Relaxed surfaces of LiAl16S16Te8 (Cm)

Miller indices refer to the conventional cell with roughly a = 14.3 Å, b = 14.3 Å, c = 10.2 Å, beta = 90.1°. A slab's termination, or an adsorbate's site, needn't be the most stable one. Unless it was free, the lattice is the bulk crystal's, which may come from another functional.

A (110) slab (32 Al, 2 Li, 32 S and 16 Te atoms, net moment 2 μB), relaxed in r2SCAN with the first 43 atoms held:
82
Lattice="10.1485 0 0 0.0439 10.1052 0 0 0 34.5541" pbc="T T F"
Te 7.472 4.146 12.345
Te 2.561 9.194 12.269
Al 1.343 5.01 13.335
S 3.647 5.282 13.448
Al 6.425 10.049 13.396
S 1.076 2.759 13.515
S 8.647 0.192 13.612
Al 8.915 2.448 13.629
S 6.206 7.785 13.6
Al 3.913 7.538 13.683
Te 4.97 1.576 14.785
Te 10.063 6.6 14.766
Al 0.992 2.457 15.815
Al 6.074 7.529 15.889
S 1.277 0.208 15.984
S 8.867 2.782 15.971
S 3.783 7.8 15.974
Al 8.594 5.025 16.172
S 6.295 5.27 16.151
Al 3.604 10.064 16.159
Te 2.437 4.058 17.276
Te 7.468 9.173 17.278
Al 1.387 0.002 18.288
S 3.688 0.198 18.446
Al 6.359 4.989 18.455
S 8.663 5.4 18.489
S 1.068 7.857 18.633
Al 3.861 2.445 18.744
S 6.164 2.737 18.709
Al 8.914 7.696 18.768
Li 0.384 4.023 19.287
Te 10.036 1.421 19.762
Te 4.905 6.578 19.861
Al 0.885 7.686 20.932
Al 6 2.416 21.015
S 3.659 2.76 21.015
S 8.765 7.995 21.035
S 1.149 5.389 21.178
S 6.003 0.16 21.273
Al 3.462 5.004 21.293
Al 8.35 0.205 21.408
Te 2.351 9.151 22.415
Te 7.262 4.103 22.491
Te 2.659 4.326 7.722
S 8.665 5.631 8.099
S 3.752 0.3 8.173
Al 4.008 2.417 8.702
S 6.353 2.873 8.672
Al 9.082 7.798 8.718
S 1.308 7.884 8.729
Li 0.197 4.122 8.992
Al 6.781 5.062 9.059
Al 2.065 9.927 9.382
Te 10.138 1.386 9.813
Te 5.166 6.722 10.016
Al 3.324 4.901 10.26
Al 6.06 2.518 10.938
S 3.805 2.766 10.992
Al 0.998 7.53 10.959
S 6.35 0.263 11.1
S 1.161 5.288 11.056
S 8.895 7.824 11.068
Al 8.663 10.056 11.323
Al 8.686 2.166 23.297
S 0.859 2.524 23.419
Al 1.159 4.821 23.492
S 3.462 5.209 23.575
Al 3.797 7.487 23.826
S 6.07 7.694 23.826
S 8.868 9.988 23.863
Te 4.792 1.385 24.829
Al 6.735 9.683 24.885
Te 9.879 6.275 25.018
Al 0.154 1.361 25.272
Al 7.948 4.645 25.433
S 8.387 2.454 25.726
Al 3.215 9.906 25.875
Al 5.847 7.168 26.097
S 3.499 7.676 26.103
S 6.104 5.02 26.508
S 1.292 0.402 26.824
Te 7.254 8.913 27.281

A (110) slab (32 Al, 2 Li, 32 S and 16 Te atoms, net moment 2 μB), relaxed in r2SCAN with the first 43 atoms held:
82
Lattice="10.1485 0 0 0.0439 10.1052 0 0 0 34.6285" pbc="T T F"
Te 2.647 4.101 12.138
Te 7.678 9.216 12.139
Al 1.597 0.045 13.149
S 3.898 0.241 13.307
Al 6.569 5.032 13.316
S 8.873 5.443 13.351
S 1.278 7.9 13.495
Al 4.071 2.488 13.606
S 6.374 2.78 13.57
Al 9.124 7.739 13.629
Li 0.594 4.066 14.148
Te 0.097 1.465 14.624
Te 5.115 6.621 14.722
Al 1.095 7.73 15.793
Al 6.21 2.459 15.876
S 3.869 2.803 15.877
S 8.975 8.038 15.897
S 1.359 5.432 16.04
S 6.213 0.203 16.134
Al 3.672 5.047 16.155
Al 8.56 0.248 16.27
Te 2.561 9.194 17.276
Te 7.472 4.146 17.352
Al 1.343 5.01 18.342
Al 6.425 10.049 18.403
S 1.076 2.759 18.522
S 3.647 5.282 18.455
S 8.647 0.192 18.619
Al 8.915 2.448 18.637
S 6.206 7.785 18.608
Al 3.913 7.538 18.691
Te 4.97 1.576 19.792
Te 10.063 6.6 19.774
Al 0.992 2.457 20.823
Al 6.074 7.529 20.897
S 1.277 0.208 20.992
S 8.867 2.782 20.979
S 3.783 7.8 20.981
Al 8.594 5.025 21.18
S 6.295 5.27 21.158
Al 3.604 10.064 21.166
Te 2.437 4.058 22.284
Te 7.468 9.173 22.285
Te 2.68 9.286 7.457
S 8.68 0.621 7.902
S 3.789 5.345 7.953
S 1.236 2.893 8.461
Al 4.107 7.473 8.477
S 6.456 7.918 8.49
Al 8.986 2.728 8.581
Al 6.753 0.057 8.697
Al 1.799 5.058 8.725
Te 0.065 6.695 9.611
Te 5.162 1.636 9.834
Al 3.328 9.931 9.879
Al 1.099 2.526 10.708
Al 6.161 7.637 10.759
S 3.906 7.864 10.782
S 1.231 0.294 10.913
S 9.005 2.865 10.964
Al 8.75 5.113 11.015
S 6.452 5.368 11.03
Al 1.372 10.054 23.269
S 3.605 0.22 23.475
S 8.821 5.275 23.465
S 1.114 7.815 23.495
S 6.156 2.733 23.564
Al 9.014 7.512 23.602
Al 3.903 2.465 23.652
Al 6.646 4.886 24.242
Te 4.804 6.704 24.548
Te 9.963 1.375 24.787
Al 7.993 9.918 25.229
Li 9.793 4.119 25.527
Al 3.206 5.039 25.521
Al 0.932 7.773 25.844
S 8.707 7.854 25.836
Al 5.977 2.418 25.863
S 3.634 2.853 25.916
S 6.206 0.3 26.409
S 1.319 5.607 26.473
Te 7.334 4.336 26.797

A (001) slab (32 Al, 2 Li, 32 S and 16 Te atoms), relaxed in r2SCAN with the first 49 atoms held:
82
Lattice="10.1485 0 0 -0.2099 10.1463 0 0 0 34.4702" pbc="T T F"
Al 0.98 6.276 12.145
Al 3.684 9.037 12.145
Al 6.034 1.161 12.164
Al 8.903 4.09 12.164
S 3.731 1.197 12.455
S 1.028 3.935 12.489
S 8.819 6.391 12.455
S 6.026 9.037 12.489
Li 9.511 0.625 13.744
Te 7.458 2.636 13.77
Te 2.423 7.567 13.837
Al 3.536 1.461 14.706
Al 1.3 3.744 14.733
Al 8.551 6.581 14.706
Al 6.223 8.769 14.733
S 3.6 3.766 14.978
S 6.248 6.469 14.978
S 1.231 1.428 15.118
S 8.536 8.886 15.118
Te 4.99 0.062 16.302
Te 9.98 5.156 16.302
Al 3.821 4.037 17.235
Al 5.981 6.243 17.235
Al 0.981 1.159 17.414
Al 8.8 9.142 17.414
S 6.112 3.954 17.506
S 3.689 6.327 17.481
S 8.827 1.295 17.575
S 0.92 9.04 17.724
Te 2.427 2.656 18.885
Te 7.334 7.665 18.885
Al 3.47 6.542 19.745
Al 8.464 1.65 19.824
Al 6.291 3.779 19.772
S 6.163 1.493 20.02
S 8.574 3.954 20.02
S 1.204 6.327 19.994
Al 1.291 8.677 20.04
S 3.638 8.812 19.994
Te 9.964 0.181 21.25
Te 4.881 5.16 21.383
Al 0.936 6.319 22.25
Al 3.641 9.08 22.25
Al 5.99 1.204 22.269
Al 8.859 4.133 22.269
S 3.687 1.24 22.56
S 0.984 3.978 22.594
S 8.775 6.434 22.56
S 5.982 9.08 22.594
Al 0.968 0.939 6.765
S 6.38 3.86 7.266
S 3.718 6.47 7.272
S 8.844 1.267 7.36
S 0.681 8.804 7.406
Al 5.758 5.874 7.769
Al 8.76 9.353 8.274
Te 2.162 2.522 8.427
Te 7.217 7.558 9.083
Al 9.919 2.133 9.214
Al 6.427 3.41 9.422
Al 3.447 6.524 9.441
Al 1.336 8.724 9.561
S 1.164 6.442 9.919
S 3.56 8.848 9.914
S 6.278 1.285 9.989
S 8.697 3.911 9.953
Te 4.964 5.053 10.935
Te 9.68 10.111 10.86
Te 7.467 2.626 23.887
Te 2.169 7.816 23.895
Li -0.055 9.995 24.079
Al 3.429 1.519 24.857
Al 1.25 3.68 24.867
Al 8.49 6.687 24.857
Al 6.285 8.821 24.866
S 3.611 3.801 25.038
S 6.214 6.457 25.039
S 1.252 1.501 25.355
S 8.464 8.863 25.354
Al 5.769 4.29 25.541
Te 4.998 0.129 26.351
Te 9.913 5.147 26.351

A (20-1) slab (32 Al, 2 Li, 32 S and 16 Te atoms), relaxed in r2SCAN with the first 26 atoms held:
82
Lattice="14.2029 0 0 -7.1015 12.4727 0 0 0 26.0074" pbc="T T F"
Te 7.101 1.236 10.757
S 7.101 5.367 11.421
S -3.531 11.646 11.422
S 3.531 11.646 11.422
S 0 5.554 11.534
Te 0 9.489 12.11
Te 3.536 3.264 12.272
Te 10.667 3.264 12.272
Te 7.101 9.518 12.298
Al 3.517 0.799 13.004
Al 10.686 0.799 13.004
Al 7.101 7.056 12.952
Li 0 12.002 13.07
Al 0 7.126 13.312
S 5.379 6.373 14.32
S 8.824 6.373 14.32
S 1.892 0.044 14.466
S 12.311 0.044 14.466
S 5.219 0.19 14.502
S 8.983 0.19 14.502
S 0 3.085 14.532
S 7.101 3.195 14.54
S -3.466 9.364 14.519
S 3.466 9.364 14.519
S -1.739 6.161 14.568
S 1.739 6.161 14.568
Al 7.11 12.033 7.543
Al 3.528 5.656 7.767
Li -0.118 2.647 8.383
S 5.245 4.279 8.502
S 3.561 1.141 8.633
S 10.663 1.133 8.644
S 8.849 4.194 8.628
S -0.079 7.335 8.596
S 7.208 7.382 8.644
S -1.838 10.479 8.569
S 1.774 10.483 8.573
S -5.405 10.582 8.569
S 5.467 10.566 8.606
S -1.822 4.254 8.676
S 1.855 4.286 8.669
Al -0.038 9.523 9.378
Al 10.594 3.246 9.591
Al 3.616 3.134 9.7
Al 7.158 9.447 9.665
Al 8.749 6.016 9.808
Al 5.746 6.072 9.798
Al -1.958 12.277 9.782
Al 1.98 12.306 9.756
Al -1.597 6.098 9.881
Al 1.366 6.173 9.896
Te 3.585 7.54 9.876
Al -5.027 12.36 9.883
Al 5.033 12.375 9.883
Te 0.016 1.187 10.808
Te -3.572 7.395 10.848
Al 7.108 5.3 15.39
Al -3.547 11.381 15.509
Al 12.748 1.887 15.576
Al -0.013 5.028 15.568
Al 3.5 11.413 15.567
Al 1.981 8.072 15.694
Al 4.907 8.059 15.789
Al 9.309 8.052 15.801
Al 8.471 1.93 15.934
Al -2.093 7.997 15.91
Al 5.569 2.012 15.951
Al 1.956 1.193 16.532
Te 3.448 3.303 16.606
Te 10.733 3.337 16.614
Te 0.025 9.517 16.558
Te 7.079 8.679 17.19
S -3.553 7.45 17.441
S 3.349 7.48 17.41
S -0.296 1.234 17.505
S 7.061 1.399 17.497
Te 6.972 5.961 17.899
Te -4.121 11.693 17.942
Al -1.208 3.211 17.974
Te 3.547 11.483 18.104
Te 0.012 5.352 18.199
Al 2.201 9.282 18.432

A (021) slab (32 Al, 2 Li, 32 S and 16 Te atoms, net moment 2 μB), relaxed in r2SCAN with the first 25 atoms held:
82
Lattice="14.4998 0 0 -7.1884 12.3509 0 0 0 25.905" pbc="T T F"
S 0.002 1.339 11.358
S 7.308 1.448 11.446
S -3.744 7.438 11.403
S 3.83 7.469 11.404
Te 7.313 5.515 12.21
Li 0.893 11.592 12.196
Te 3.766 11.614 12.211
Te -3.686 11.669 12.25
Te 0.063 5.464 12.284
Al 0.034 2.986 12.94
Al -3.559 9.173 12.857
Al 3.752 9.121 12.965
Al 7.299 3.115 13.067
S 1.731 2.299 14.345
S -1.827 8.545 14.291
S 12.839 2.32 14.359
S 9.039 2.376 14.399
S 3.506 5.355 14.367
S 11.08 5.367 14.395
S 5.422 8.448 14.429
S 2.019 8.535 14.363
S 9.269 8.512 14.396
S 5.607 2.498 14.484
S 7.313 11.514 14.454
S 0.12 11.634 14.526
Al 7.294 7.736 7.673
Al 0.064 7.744 7.849
S 1.873 0.143 8.527
S 12.658 0.159 8.507
S 5.597 6.375 8.5
S 8.998 6.377 8.486
S 0.042 3.247 8.596
S 7.267 3.225 8.615
S -1.639 6.362 8.584
S 1.765 6.36 8.588
S -3.513 9.435 8.641
S 3.627 9.428 8.616
S 5.505 0.064 8.681
S 9.002 0.073 8.707
Al 3.708 11.648 9.488
Al 7.302 5.232 9.619
Al -3.557 11.662 9.555
Al 12.941 1.949 9.732
Al 0.062 5.195 9.704
Al 5.189 8.218 9.746
Al 9.416 8.218 9.74
Al 1.61 1.927 9.754
Al 5.672 1.931 9.782
Al 8.887 1.982 9.761
Te 7.303 9.709 9.783
Al -2.163 8.115 9.902
Al 2.256 8.133 9.899
Te 0.045 9.499 10.194
Te 3.645 3.262 10.697
Te 10.92 3.3 10.664
Al -3.502 7.39 15.315
Al 0.029 1.16 15.408
Al 3.658 7.326 15.381
Al 7.305 1.292 15.5
Al 2.16 4.1 15.485
Al 9.643 4.163 15.461
Al -5.634 10.353 15.731
Al -1.438 10.317 15.756
Al 1.601 10.276 15.832
Al 5.775 10.332 15.756
Al -1.502 3.323 16.471
Te 0.128 5.55 16.544
Al 5.6 3.336 16.631
Te 7.536 5.465 16.644
Te -3.539 11.52 16.681
Te 3.687 11.55 16.669
S 0.035 9.622 17.257
S 7.326 9.886 17.335
S 10.799 3.42 17.379
S 3.388 3.498 17.426
Al 2.457 5.513 17.814
Te -0.286 1.565 17.893
Al 9.918 5.389 17.87
Li 8.128 7.876 17.864
Te 6.884 1.582 17.988
Te 3.708 7.636 18.024
Te -3.554 7.657 18.034

A (100) slab (32 Al, 2 Li, 32 S and 16 Te atoms, net moment 2 μB), relaxed in r2SCAN with the first 33 atoms held:
82
Lattice="10.1053 0 0 0 14.2029 0 0 0 29.3885" pbc="T T F"
Li 4.068 0 11.977
Te 1.465 0 12.657
Al 7.734 1.515 12.782
S 5.438 1.882 12.759
Te 9.205 3.595 12.777
S 5.298 5.209 12.814
Al 7.555 5.558 12.796
Te 1.598 7.101 12.793
Al 7.555 8.645 12.796
S 5.298 8.993 12.814
Te 9.205 10.607 12.777
S 5.438 12.321 12.759
Al 7.734 12.688 12.782
Al 5.016 3.518 14.38
Al 5.016 10.685 14.38
S 8.033 0 14.476
S 7.816 7.101 14.492
S 2.764 3.466 14.69
S 2.764 10.737 14.69
Al 10.08 7.101 14.757
Al 0.241 0 15.009
S 0.214 5.379 16.266
S 0.214 8.824 16.266
Al 2.442 1.932 16.419
Te 6.6 3.536 16.407
Al 2.462 5.051 16.359
Te 4.068 7.101 16.354
Al 2.462 9.152 16.359
Te 6.6 10.667 16.407
Al 2.442 12.271 16.419
Te 4.134 0 16.556
S 0.186 1.739 16.591
S 0.186 12.464 16.591
S 2.703 3.447 7.273
S 2.703 10.756 7.273
Al 4.467 4.14 8.515
Al 4.467 10.063 8.515
Te 3.913 7.101 8.596
Al 2.107 5.133 8.855
Al 2.107 9.07 8.855
Al 2.302 1.956 9.013
Al 2.302 12.247 9.013
Te 3.997 0 9.117
S 0.158 1.832 9.25
Te 6.805 3.545 9.188
Te 6.805 10.658 9.188
S 0.158 12.371 9.25
S 0.042 5.328 9.296
S 0.042 8.875 9.296
Al 10.038 0 10.429
S 3.086 3.608 10.543
S 3.086 10.595 10.543
Al 10.083 7.101 10.646
S 7.824 0 11.064
S 7.801 7.101 11.118
Al 5.273 3.576 11.237
Al 5.273 10.627 11.237
Al 10.031 7.101 17.781
Al 0.227 0 18.04
S 2.747 3.555 18.07
S 2.747 10.648 18.07
S 7.84 7.101 18.294
Al 5.012 3.51 18.537
Al 5.012 10.693 18.537
S 8.156 0 18.788
Li 4.312 7.101 19.088
Te 1.493 7.101 19.827
S 5.096 1.727 19.872
S 5.096 12.476 19.872
S 5.267 5.198 20.006
Al 7.428 5.555 19.986
Al 7.428 8.648 19.986
S 5.267 9.005 20.006
Te 1.751 0 20.134
Al 7.188 1.679 20.29
Te 9.008 3.514 20.275
Te 9.008 10.689 20.275
Al 7.188 12.524 20.29
Al 9.468 0 20.727
S 7.781 7.101 21.711
Al 10.032 7.101 21.837
S 7.664 0 21.978

A (310) slab (48 Al, 3 Li, 48 S and 24 Te atoms, net moment 1 μB), relaxed in r2SCAN with the first 44 atoms held:
123
Lattice="10.1053 0 0 -0.0441 22.5042 0 0 0 27.802" pbc="T T F"
Al 0.241 14.162 11.521
Te 1.598 6.726 11.711
Te 6.6 17.96 11.706
Al 0.008 21.784 11.875
Al 5.016 10.63 12.059
Al 7.555 5.265 12.211
Al 2.442 16.446 12.234
S 5.298 4.941 12.341
S 2.764 10.778 12.336
S 7.861 21.943 12.342
S 0.186 16.319 12.459
Te 9.205 3.402 12.825
Te 4.134 14.661 12.986
Li 4.024 22.244 13.226
S 7.816 7.273 13.32
S 2.776 18.537 13.291
S 5.438 1.774 13.36
Al 7.734 1.433 13.501
Al 2.442 12.788 13.479
Al 10.08 7.358 13.57
S 0.186 13.025 13.579
Al 5.019 18.596 13.632
Te 1.421 22.463 13.87
Te 6.6 11.265 13.984
Al 5.016 3.844 14.368
S 0.214 9.476 14.444
Al 2.462 9.815 14.426
Al 10.033 15.145 14.408
Al 7.69 21.07 14.476
S 5.394 20.714 14.573
S 2.764 3.895 14.678
S 7.767 15.239 14.684
Te 4.068 7.873 15.082
Te 9.161 19.098 15.142
S 8.033 0.545 15.592
S 0.214 6.214 15.554
S 2.776 11.776 15.591
Al 2.462 5.934 15.747
S 5.254 17.582 15.697
Al 7.511 17.247 15.792
Al 5.019 11.937 15.898
Al 0.241 0.717 16.097
Te 6.6 4.515 16.281
Te 1.553 15.784 16.287
Al 0.167 14.121 7.139
Te 1.517 20.135 7.348
S 3.001 1.493 7.667
Te 7.448 9.19 7.807
S 8.009 13.135 7.826
S 0.449 7.271 7.948
S 5.111 18.524 7.854
S 3.371 9.422 7.997
Al 2.59 7.386 8.25
Te 4.121 5.358 8.34
Al 7.203 18.776 8.274
Te 9.046 16.975 8.432
S 7.717 20.86 8.487
Al 2.088 22.159 8.723
Al 2.409 3.499 8.939
S 5.336 15.194 8.936
S 0.257 3.758 9.05
Al 5.238 9.596 9.098
Al 7.524 14.987 9.076
Al 9.799 20.663 9.06
Al 4.37 1.234 9.414
Te 6.757 2.035 9.523
Al 0.09 5.883 9.641
Te 1.564 13.326 9.597
Al 4.966 17.259 9.659
Al 7.706 12.195 9.825
S 0.282 0.316 9.882
Te 9.047 9.895 9.972
S 7.876 6.082 10.101
S 5.441 11.72 10.088
S 2.689 17.276 10.111
Li 4.127 13.781 10.284
Te 4.066 21.24 10.534
S 3.123 2.458 10.918
Al 2.395 19.288 11.113
Al 7.526 8.054 11.164
S 5.301 8.52 11.159
S 8.038 13.996 11.153
S 0.156 19.645 11.154
Al 5.269 2.944 11.364
Al 10.049 8.349 16.485
Al 5.017 19.67 16.617
Al 7.603 14.381 16.823
Al 2.64 3.132 16.851
S 7.798 8.472 16.857
S 5.271 14.039 16.873
S 2.758 19.717 16.881
S 0.328 2.809 17.001
Te 4.08 1.015 17.315
Te 9.115 12.408 17.446
Li 4.007 8.579 17.845
S 2.837 5.1 17.91
S 5.293 10.793 17.902
S 7.868 16.354 17.918
Al 7.621 10.42 18.039
Al 2.425 21.614 18.041
S 0.17 22.016 18.032
Al 5.135 5.145 18.379
Te 1.382 9.045 18.429
Al 0.069 16.482 18.388
Te 6.63 20.384 18.465
Al 4.805 12.836 18.684
Al 9.907 1.58 18.8
Al 7.528 7.643 19.04
Al 2.455 18.808 19.053
S 5.356 7.19 19.23
S 0.298 18.549 19.182
Te 9.204 5.764 19.654
Te 4.203 17.038 19.681
Al 4.963 21.908 19.713
Al 7.635 3.828 19.948
Al 2.593 15.101 19.903
S 5.492 3.61 19.973
S 0.455 14.972 20.005
S 7.857 9.637 20.113
S 2.888 20.923 20.126
Al 0.095 10.709 20.371
S 3.655 13.182 20.418
S 8.704 1.916 20.498

A (111) slab (32 Al, 2 Li, 32 S and 16 Te atoms), relaxed in r2SCAN with the first 29 atoms held:
82
Lattice="10.1485 0 0 -0.166 14.2895 0 0 0 28.8637" pbc="T T F"
Li 0.594 2.462 12.201
S 1.359 4.767 12.563
S 1.321 11.721 12.584
S 6.374 1.146 12.707
S 6.206 8.247 12.701
Al 4.071 0.966 12.94
Al 3.672 4.578 12.918
Al 3.913 8.133 12.935
Al 3.604 11.669 12.884
S 3.869 2.801 14.315
Te 7.468 11.836 14.305
S 3.732 13.461 14.325
Te 0.097 0.968 14.383
Te 7.472 4.794 14.401
S 3.647 6.377 14.371
Te -0.085 8.241 14.363
S 3.783 9.943 14.362
Al 1.431 13.211 14.353
Al 1.343 6.105 14.484
Al 6.074 9.692 14.495
Al 6.21 2.558 14.559
S 1.076 4.648 16.209
S 1.068 11.872 16.194
S 6.213 1.152 16.343
S 6.295 8.288 16.282
Al 8.56 1.28 16.406
Al 8.914 11.854 16.403
Al 8.915 4.51 16.511
Al 8.594 8.131 16.471
Te 7.476 4.782 7.462
S 1.177 11.9 8.907
S 1.279 4.716 8.99
S 6.29 0.981 9.117
S 5.791 8.185 9.051
Al 9.266 4.496 9.24
Al 7.13 6.51 9.293
Al 9.442 11.387 9.825
Al 8.249 0.675 9.881
S 8.647 9.586 10.548
S 8.82 2.657 10.714
Te 5.032 4.64 10.71
Al 1.013 6.119 10.673
Al 6.4 9.486 10.741
Te 2.636 1.114 10.798
Al 6.438 2.49 10.802
S 8.8 6.129 10.818
Te 5.068 11.751 10.809
Al 1.253 13.133 10.751
Te 2.365 8.294 10.893
S 9.008 13.315 10.975
S 8.796 13.692 17.767
S 8.844 6.381 17.912
S 8.668 10.055 17.864
S 8.712 2.86 18.002
Al 0.984 6.077 18.027
Te 2.345 8.266 18.01
Al 6.369 9.763 18.049
Te 4.835 11.829 17.99
Al 0.907 13.308 17.956
Te 4.954 4.651 18.083
Al 6.362 2.526 18.251
Te 2.301 1.204 18.564
S 6.418 1.007 19.848
S 1.242 4.738 19.843
S 6.154 8.329 19.823
S 1.129 12.047 19.841
Al 3.873 8.186 20.085
Al 3.433 11.848 20.173
Al 3.562 4.508 20.261
Al 4.328 1.178 20.507
Li 9.492 10.263 20.564
Al 1.37 14.18 20.883
Al 8.435 2.725 21.163
Al 1.341 6.589 21.178
Al 5.974 10.102 21.263
S 3.599 6.47 21.546
S 3.694 10.01 21.511
S 3.756 2.9 21.732
S 3.493 13.613 21.652
Te 7.574 11.764 21.899
Te 9.804 8.023 22.111
Te 9.907 0.773 22.377

A (201) slab (32 Al, 2 Li, 32 S and 16 Te atoms), relaxed in r2SCAN with the first 26 atoms held:
82
Lattice="14.2029 0 0 7.1015 12.4011 0 0 0 26.0752" pbc="T T F"
S 14.203 7.506 11.352
S 3.531 1.154 11.452
S 10.672 1.154 11.452
S 12.321 4.397 11.476
S 16.085 4.397 11.476
S 7.101 7.34 11.492
S 8.824 10.408 11.468
S 19.582 10.408 11.468
Li 14.203 2.829 11.642
S 5.209 4.316 11.603
S 8.993 4.316 11.603
S 12.464 10.575 11.748
S 15.942 10.575 11.748
Al 7.101 11.137 12.832
Al 3.518 5.003 13.038
Al 10.685 5.003 13.038
Al 14.203 11.223 13.089
Te 14.203 1.114 13.716
Te 7.101 1.301 13.749
Te 10.667 7.472 13.757
Te 17.739 7.472 13.757
S 7.101 9.599 14.549
S 3.466 3.356 14.606
S 10.737 3.356 14.606
S 14.203 9.556 14.651
Te 14.203 5.559 15.319
Al 2.58 0.901 6.851
Al 5.75 7.161 7.546
Te 7.202 9.318 7.834
Te 3.673 3.252 7.9
Te 10.583 3.889 7.973
Te 14.198 10.224 8.087
S 14.301 5.564 8.489
S 10.538 11.549 8.636
S 17.787 11.686 8.57
S 6.822 5.366 8.679
Te 10.558 6.6 8.687
Te 7.067 0.513 8.857
Te 14.206 1.249 9.311
Te 17.835 7.65 9.415
Al 12.862 6.129 10.039
Al 15.724 6.186 10.046
Al 19.26 12.249 10.109
Al 8.42 6.01 10.177
Al 11.99 12.212 10.211
Al 16.4 12.191 10.195
Al 9.117 12.297 10.209
Al 3.573 3.196 10.389
Al 5.495 6.142 10.389
Al 7.088 9.348 10.373
Al 10.633 3.206 10.478
Al 14.211 9.618 10.599
Te 7.117 5.355 15.221
Te 17.745 11.551 15.175
Al 4.993 4.082 16.119
Al 9.206 4.069 16.119
Al 8.476 10.322 16.144
Te 10.681 11.709 16.139
Al 12.309 4.06 16.232
Al 15.855 10.206 16.25
Al 19.7 10.246 16.174
Al 16.132 4.087 16.252
Al 12.853 10.267 16.266
Al 7.158 1.214 16.376
Al 10.739 7.331 16.353
Al 14.161 1.29 16.506
Al 17.689 7.439 16.453
S 1.747 2.22 17.376
S 12.373 2.209 17.371
S 5.462 2.315 17.436
S 3.558 5.328 17.378
S 10.667 5.334 17.382
S 5.278 8.421 17.394
S 15.97 8.404 17.45
S 8.968 8.455 17.386
S 7.024 11.528 17.376
S 14.316 11.567 17.419
S 8.805 2.332 17.472
S 12.354 8.471 17.557
Li 6.975 6.795 17.668
Al 10.63 9.849 18.277
Al 7.108 3.806 18.459

A (112) slab (48 Al, 3 Li, 48 S and 24 Te atoms, net moment 1 μB), relaxed in r2SCAN with the first 47 atoms held:
123
Lattice="10.1485 0 0 -0.3759 22.631 0 0 0 27.8417" pbc="T T F"
S 0.91 18.19 11.331
Al 1.431 12.17 11.385
Al 6.569 0.976 11.519
Al 3.913 6.904 11.651
Al 8.749 18.154 11.66
Te 7.468 10.851 11.776
Te 2.271 22.137 11.831
S 1.359 3.594 12.366
S 3.783 9.074 12.43
S 8.701 20.402 12.398
Al 6.074 8.878 12.636
S 6.047 14.917 12.566
Al 8.394 15.058 12.585
Al 0.826 20.119 12.62
Li 0.594 1.294 12.753
Al 3.672 3.527 12.762
Te -0.085 7.46 12.971
Te 4.804 18.805 12.954
S 3.647 5.694 13.569
S 1.068 11.484 13.556
S 6.374 0.206 13.65
S 8.481 17.14 13.675
Al 1.343 5.473 13.763
Al 8.914 11.533 13.76
Al 6.215 16.836 13.802
Al 4.071 0.109 13.928
Te 7.472 4.202 14.1
Te 2.351 15.447 14.07
S 8.765 13.699 14.495
S 3.869 2.285 14.65
Al 0.885 13.47 14.727
S 1.111 19.275 14.711
S 6.295 8.113 14.776
Al 6.21 2.132 14.958
Al 8.594 8.024 15.006
Al 3.394 19.321 15.012
Te 4.905 12.018 15.246
Te 0.097 0.569 15.296
S 8.663 10.267 15.695
S 3.522 21.477 15.81
S 1.076 4.637 15.861
S 5.996 16.018 15.923
Al 1.221 21.249 15.916
Al 6.359 10.054 16.049
Al 8.915 4.602 16.191
Al 3.704 15.983 16.181
Te 7.258 19.93 16.307
Te 2.609 12.874 7.207
S 4.006 0.08 7.292
Te 7.601 1.991 7.522
S 8.919 11.643 7.833
S 5.976 5.734 7.928
S 0.853 17.178 7.889
Al 5.749 0.204 8.317
Te 9.758 21.115 8.424
Te 5.285 9.677 8.541
Li 9.216 15.799 8.628
Al 0.779 11.882 8.692
Al 2.847 17.176 8.775
Al 7.027 4.159 8.934
S 1.352 2.507 8.956
Al 7.949 10.113 9.041
S 6.21 13.837 9.002
S 3.33 19.257 8.978
S 8.693 8.073 9.064
Al 1.089 19.114 9.124
Al 6.605 7.417 9.21
Al 4.019 13.586 9.215
Al 9.386 2.32 9.406
Te 2.428 6.442 9.629
Te 7.262 17.642 9.628
Al 1.077 4.338 10.132
S 1.348 10.158 10.158
S 3.579 15.664 10.19
S 6.011 21.717 10.231
S 8.848 4.42 10.258
Al 5.889 15.542 10.36
Al 3.598 10.29 10.487
Al 8.324 21.535 10.456
Te 5.055 2.883 10.625
Te -0.151 14.132 10.75
S 3.71 12.427 11.232
S 8.86 1.086 11.281
S 6.197 6.906 11.439
Te 2.353 8.605 16.423
Te -0.169 16.735 16.787
S 8.822 6.809 16.936
S 6.395 1.246 17.03
S 1.038 12.799 16.962
S 3.65 18.159 16.983
Al 0.957 6.56 17.11
Al 5.955 17.894 17.237
Al 8.655 1.196 17.316
Al 3.317 12.665 17.266
Te 4.992 5.101 17.482
S 8.779 3.366 18.089
Li 9.525 11.23 18.121
S 3.391 14.803 18.11
S 0.974 20.541 18.064
S 6.146 9.219 18.158
Al 1.016 14.943 18.173
Al 6.472 3.158 18.422
Al 3.868 9.152 18.432
Al 8.779 20.338 18.37
Te 2.552 1.968 18.492
Al 1.113 0 18.833
Al 5.908 11.4 18.846
S 3.648 11.347 19.143
Te 7.625 13.043 19.057
Al 8.996 16.809 19.137
S 1.185 5.836 19.249
S 6.585 16.85 19.205
S 8.659 22.565 19.191
Al 3.493 5.692 19.581
Al 1.354 8.001 19.945
Al 4.095 3.342 20.192
S 0.092 15.265 20.168
Al 6.706 18.869 20.211
S 8.988 18.958 20.184
S 3.624 7.898 20.337
Te 9.901 9.725 20.403
Te 5.19 20.692 20.365
S 6.101 2.531 20.493
